CsRb2PO4 (I-42m)

This crystal was modelled from CsK2AsO4 (I-42m; itself a constructed crystal) by replacing K by Rb, then replacing As by P.

The geometry is from HSE06 (VASP, 520 eV cutoff) under symmetry constraints. Values from r2SCAN (VASP) and the machine-learned potential MACE-MPA-0 follow a separate relaxation.

Computing times, on virtual CPUs of a shared Intel Xeon server
Method | k-points | One run
HSE06 (VASP) | 3×3×3 | not given
r2SCAN (VASP) | 5×5×5 | not given
SCAN (GPAW) | 5×5×5 | 6 min on 4 CPUs
TASK (GPAW) | 5×5×5 | 4 min on 2 CPUs
HSEsol (VASP) | 3×3×3 | not given
HSE06+BSE (VASP) | 5×5×5 | not given
MACE-MPA-0 | n/a | under 1 s on 1 CPU
One run is the wall time to compute the 8-atom cell from scratch, at fixed geometry with those k-points, plus any analysis of its bands, orbitals and charges, which differs between methods. Semilocal runs correct the energies, forces and stresses of HSE06 (VASP) and HSEsol (VASP) for a coarse k-mesh, and a single run's time leaves them out. The time of a method with +BSE in its name includes its semilocal bands and screening, but not the run whose gap it borrows.

A machine-learned potential finds that this structure, once disturbed, distorts and gains at least 17 meV per atom. The formation energy's elemental references include orthorhombic P. The HSE06 k-mesh is coarse, which can put its gap about 0.05 eV off.

data_CsRb2PO4
_symmetry_space_group_name_H-M 'I-42m'
_symmetry_Int_Tables_number 121
_cell_length_a 6.587
_cell_length_b 6.587
_cell_length_c 7.698
_cell_angle_alpha 90
_cell_angle_beta 90
_cell_angle_gamma 90
loop_
_atom_site_label
_atom_site_fract_x
_atom_site_fract_y
_atom_site_fract_z
O1 0.1364 0.1364 0.3848
Rb1 0 0.5 0.25
P1 0 0 0.5
Cs1 0 0 0

At 0 K, PBEsol in the program VASP finds it unstable, with imaginary vibration at the zone centre (down to 33i cm⁻¹).

Property | Method and value
Band gap (eV) | HSE06 gives 5.04, r2SCAN gives 4.15
Formation energy (eV/atom) | HSE06 gives −2.212, r2SCAN gives −2.336, MACE-MPA-0 gives −2.242
Volume per atom (Å³) | HSE06 gives 20.88, r2SCAN gives 20.55, MACE-MPA-0 gives 21.45
Harmonic-mean electron mass (m_e) | HSE06 gives 0.456, r2SCAN gives 0.457
Highest TO phonon at Γ (cm⁻¹) | MACE-MPA-0 gives 924

In HSE06 the conduction edge is mainly Rb s and O s. TASK in the program GPAW disagrees on the band gap, giving 6.48 eV. Excitons were added by the Bethe-Salpeter equation (HSE06+BSE, in VASP), on r2SCAN bands moved rigidly to the gap of HSE06. In tests, such excitons' binding energies lay 10 to 90% above those of published calculations. The ions are held still. In a polar crystal their screening weakens the real binding, at times severalfold if it is well under 1 eV. The equation's k-mesh and limited bands can put its refractive index 5% off, or 10% near the absorption edge. HSE06's gap is often 1 to 3 eV too narrow in a wide-gap crystal, and about 1 eV in a thin film, which puts the excitons too low by as much, and an index up to 15% too high. In HSE06+BSE, the lowest direct exciton's binding energy is 0.99 eV and the mean refractive index at 589 nm is 1.66. The binding energy counts from the smallest direct gap, and that exciton is dark or weak.